Relaxed surfaces of NiAg2F4 (P21/c)

Miller indices refer to the conventional cell with roughly a = 6.8 Å, b = 5.5 Å, c = 5.5 Å, beta = 114.3°. A slab's termination, or an adsorbate's site, needn't be the most stable one. Unless it was free, the lattice is the bulk crystal's, which may come from another functional.

A (100) slab with CO added as an adsorbate (8 Ag, 1 C, 16 F, 4 Ni and 1 O atoms), relaxed in r2SCAN with the first 18 atoms held:
30
Lattice="5.312 0 0 0 5.4425 0 0 0 25.0362" pbc="T T F"
F 0.302 0.127 6.158
Ag 0.017 2.512 6.175
F 2.354 2.847 6.159
Ag 2.64 5.232 6.174
F 3.661 1.074 7.83
F 4.307 3.796 7.829
Ni 5.304 0.025 8.135
Ni 2.665 2.746 8.136
F 1.009 1.697 8.503
F 1.648 4.418 8.502
F 3.041 2.627 10.094
F 4.927 5.347 10.093
Ag 2.497 0.193 10.307
Ag 0.16 2.915 10.307
Ag 5.152 0.768 12.229
Ag 2.815 3.49 12.23
F 2.271 1.057 12.442
F 0.385 3.779 12.443
F 4.339 1.965 14.046
F 3.644 4.687 14.007
Ni 2.674 0.924 14.394
Ni 5.311 3.679 14.392
F 1.667 2.615 14.68
F 1.017 5.341 14.807
F 3.193 0.667 16.323
F 4.812 3.624 16.318
Ag 0.133 1.333 16.471
Ag 2.534 3.867 16.554
C 1.664 2.323 17.757
O 1.887 1.954 18.815

A (100) slab with CO added as an adsorbate (8 Ag, 1 C, 16 F, 4 Ni and 1 O atoms), relaxed in r2SCAN with the first 18 atoms held:
30
Lattice="5.312 0 0 0 5.4425 0 0 0 25.0362" pbc="T T F"
F 0.302 0.127 6.158
Ag 0.017 2.512 6.175
F 2.354 2.847 6.159
Ag 2.64 5.232 6.174
F 3.661 1.074 7.83
F 4.307 3.796 7.829
Ni 5.304 0.025 8.135
Ni 2.665 2.746 8.136
F 1.009 1.697 8.503
F 1.648 4.418 8.502
F 3.041 2.627 10.094
F 4.927 5.347 10.093
Ag 2.497 0.193 10.307
Ag 0.16 2.915 10.307
Ag 5.152 0.768 12.229
Ag 2.815 3.49 12.23
F 2.271 1.057 12.442
F 0.385 3.779 12.443
F 3.663 4.702 14.011
F 4.329 1.981 14.069
Ni 2.665 0.947 14.388
Ni 0.013 3.658 14.398
F 1.65 2.606 14.743
F 0.99 5.368 14.675
F 3.12 0.781 16.33
F 5.002 3.807 16.382
Ag 2.65 3.892 16.356
Ag 0.067 0.687 16.678
C 1.038 1.812 18.002
O 1.646 2.565 18.592

A (100) slab (8 Ag, 16 F and 4 Ni atoms), relaxed in HSE06+D4 with the first 18 atoms held:
28
Lattice="5.312 0 0 0 5.4425 0 0 0 25.0362" pbc="T T F"
F 0.302 0.127 6.158
Ag 0.017 2.512 6.175
F 2.354 2.847 6.159
Ag 2.64 5.232 6.174
F 3.661 1.074 7.83
F 4.307 3.796 7.829
Ni 5.304 0.025 8.135
Ni 2.665 2.746 8.136
F 1.009 1.697 8.503
F 1.648 4.418 8.502
F 3.041 2.627 10.094
F 4.927 5.347 10.093
Ag 2.497 0.193 10.307
Ag 0.16 2.915 10.307
Ag 5.152 0.768 12.229
Ag 2.815 3.49 12.23
F 2.271 1.057 12.442
F 0.385 3.779 12.443
F 4.312 1.972 14.048
F 3.655 4.693 14.05
Ni 2.643 0.931 14.413
Ni 0.012 3.653 14.414
F 1.662 2.613 14.734
F 0.993 5.333 14.735
F 2.958 0.813 16.405
Ag 5.294 1.144 16.431
F 5.009 3.533 16.406
Ag 2.673 3.866 16.431

A (100) slab with CO added as an adsorbate (8 Ag, 1 C, 16 F, 4 Ni and 1 O atoms), relaxed in HSE06+D4 with the first 18 atoms held:
30
Lattice="5.312 0 0 0 5.4425 0 0 0 25.0362" pbc="T T F"
F 0.302 0.127 6.158
Ag 0.017 2.512 6.175
F 2.354 2.847 6.159
Ag 2.64 5.232 6.174
F 3.661 1.074 7.83
F 4.307 3.796 7.829
Ni 5.304 0.025 8.135
Ni 2.665 2.746 8.136
F 1.009 1.697 8.503
F 1.648 4.418 8.502
F 3.041 2.627 10.094
F 4.927 5.347 10.093
Ag 2.497 0.193 10.307
Ag 0.16 2.915 10.307
Ag 5.152 0.768 12.229
Ag 2.815 3.49 12.23
F 2.271 1.057 12.442
F 0.385 3.779 12.443
F 3.662 4.701 14.018
F 4.318 1.982 14.071
Ni 2.654 0.941 14.395
Ni 0.014 3.654 14.407
F 1.65 2.607 14.748
F 0.982 5.364 14.698
F 3.08 0.772 16.348
F 5.013 3.762 16.403
Ag 2.681 3.853 16.363
Ag 0.023 0.732 16.676
C 1.013 1.738 18.13
O 1.593 2.374 18.855
